Relaxed crystal structures

SrSi (Cmcm), relaxed in rev-vdW-DF2:
{"group": "Cmcm", "cell": {"a": 4.786, "b": 11.283, "c": 4.024}, "sites": [["Sr", "4c", 0, 0.3601, 0.25], ["Si", "4c", 0, 0.065, 0.25]]}

SrCaN (R3m), relaxed in rev-vdW-DF2:
{"group": "R3m", "cell": {"a": 3.69, "c": 19.798}, "sites": [["Sr", "3a", 0, 0, 0.26], ["Ca", "3a", 0, 0, 0.7258], ["N", "3a", 0, 0, -0.0015]]}

SrZnN (P4/nmm), relaxed in rev-vdW-DF2:
{"group": "P4/nmm", "origin": 2, "cell": {"a": 3.728, "c": 7.977}, "sites": [["Zn", "2c", 0.25, 0.25, 0.0905], ["N", "2c", 0.25, 0.25, 0.3262], ["Sr", "2c", 0.25, 0.25, 0.6553]]}

Sr2TlN (Cmcm), relaxed in rev-vdW-DF2:
{"group": "Cmcm", "cell": {"a": 3.702, "b": 20.984, "c": 5.353}, "sites": [["N", "4c", 0, 0.1982, 0.25], ["Sr", "4c", 0, 0.7832, 0.25], ["Sr", "4c", 0, 0.6159, 0.25], ["Tl", "4c", 0, 0.9603, 0.25]]}

SrAlSi (P-6m2), relaxed in rev-vdW-DF2:
{"group": "P-6m2", "cell": {"a": 4.257, "c": 4.678}, "sites": [["Sr", "1a", 0, 0, 0], ["Al", "1d", "1/3", "2/3", 0.5], ["Si", "1f", "2/3", "1/3", 0.5]]}

Sr3CaTl2N2 (Amm2), relaxed in rev-vdW-DF2:
{"group": "Amm2", "cell": {"a": 5.216, "b": 3.664, "c": 20.98}, "sites": [["N", "2a", 0, 0, 0.1995], ["Ca", "2a", 0, 0, 0.7765], ["Sr", "2a", 0, 0, 0.6153], ["Tl", "2a", 0, 0, 0.9561], ["N", "2b", 0.5, 0, 0.7977], ["Sr", "2b", 0.5, 0, 0.215], ["Sr", "2b", 0.5, 0, 0.3794], ["Tl", "2b", 0.5, 0, 0.0374]]}

Sr2TlN (Cmcm), relaxed in r2SCAN+rVV10:
{"group": "Cmcm", "cell": {"a": 3.701, "b": 20.963, "c": 5.313}, "sites": [["N", "4c", 0, 0.1978, 0.25], ["Sr", "4c", 0, 0.7829, 0.25], ["Sr", "4c", 0, 0.6156, 0.25], ["Tl", "4c", 0, 0.9613, 0.25]]}

Sr2Sb (I4/mmm), relaxed in rev-vdW-DF2:
{"group": "I4/mmm", "cell": {"a": 4.986, "c": 17.714}, "sites": [["Sr", "4c", 0, 0.5, 0], ["Sr", "4e", 0, 0, 0.3222], ["Sb", "4e", 0, 0, 0.135]]}

Sr2Tl2N (Pmmn), relaxed in rev-vdW-DF2:
{"group": "Pmmn", "origin": 2, "cell": {"a": 3.726, "b": 5.439, "c": 13.02}, "sites": [["Tl", "2a", 0.25, 0.25, 0.0332], ["Tl", "2b", 0.25, 0.75, 0.1739], ["Sr", "2b", 0.25, 0.75, 0.7151], ["N", "2a", 0.25, 0.25, 0.4168], ["Sr", "2b", 0.25, 0.75, 0.4475]]}

Sr3CaTl2N2 (Amm2), relaxed in rev-vdW-DF2:
{"group": "Amm2", "cell": {"a": 5.331, "b": 3.613, "c": 20.726}, "sites": [["N", "2a", 0, 0, 0.189], ["Sr", "2a", 0, 0, 0.778], ["Ca", "2a", 0, 0, 0.6147], ["Tl", "2a", 0, 0, 0.9586], ["N", "2b", 0.5, 0, 0.7967], ["Sr", "2b", 0.5, 0, 0.2096], ["Sr", "2b", 0.5, 0, 0.3805], ["Tl", "2b", 0.5, 0, 0.0403]]}
